Relaxed point defects in AgAsSeK4 (R3m)

Each is one defect in a periodic cell, named by the atoms that it adds and removes. Nearby atoms may have rearranged, and its site needn't be the most stable one. Unless it was free, the lattice is the bulk crystal's, which may come from another functional.

One Ag vacancy (Ag8As9K36Se9, net moment 1 μB), relaxed in r2SCAN+rVV10:
62
Lattice="8.359 1.6087 9.2314 8.359 -1.6087 -9.2314 13.9316 11.2608 -18.4628" pbc="T T T"
As 22.23 9.697 -25.319
K 22.333 9.623 -21.989
K 19.489 8.045 -19.707
Ag 25.098 11.26 -18.452
Ag 16.695 6.457 -18.449
K 27.865 9.636 -16.996
K 13.931 4.823 -16.942
K 16.626 9.708 -16.945
K 22.279 9.668 -16.928
As 19.446 11.264 -16.06
As 16.684 6.487 -16.029
As 25.091 11.254 -16.034
K 19.481 8.068 -15.057
K 13.897 8.043 -14.999
K 25.081 8.05 -15.049
K 11.138 6.416 -12.798
K 16.724 6.434 -12.801
K 22.289 6.451 -12.788
K 19.564 11.301 -12.823
K 25.045 11.279 -12.813
Se 16.735 3.213 -11.757
Se 11.139 3.195 -11.735
Se 13.931 8.026 -11.719
Se 25.08 8.043 -11.739
Se 19.509 8.056 -11.74
K 8.362 4.821 -10.51
K 13.934 4.817 -10.465
K 19.515 4.82 -10.484
K 16.735 9.644 -10.475
K 22.288 9.752 -10.485
Ag 11.145 3.214 -9.211
Ag 16.724 3.221 -9.233
Ag 13.926 8.047 -9.195
Ag 19.518 8.04 -9.217
K 8.377 1.626 -7.766
K 13.924 1.609 -7.721
K 16.714 6.439 -7.693
K 11.127 6.453 -7.69
As 5.585 3.2 -6.786
As 11.142 3.229 -6.788
As 16.715 3.213 -6.815
As 19.508 8.043 -6.795
As 13.92 8.059 -6.776
K 5.56 -0.006 -5.82
K 11.14 0.031 -5.779
K 8.358 4.834 -5.821
K 13.939 4.831 -5.813
K 19.502 4.811 -5.82
K 16.712 3.134 -3.589
K 5.567 3.203 -3.557
K 11.206 3.197 -3.54
Se 5.595 -0.016 -2.536
Se 11.18 -0.014 -2.505
Se 13.962 4.814 -2.497
K 8.371 1.61 -1.254
K 2.689 1.549 -1.242
K 14.139 1.492 -1.087
Ag 5.55 0 -0.016
Ag 13.94 4.807 0.023
K 11.145 3.209 1.512
K 8.353 1.601 3.442
Se 8.392 1.578 6.793
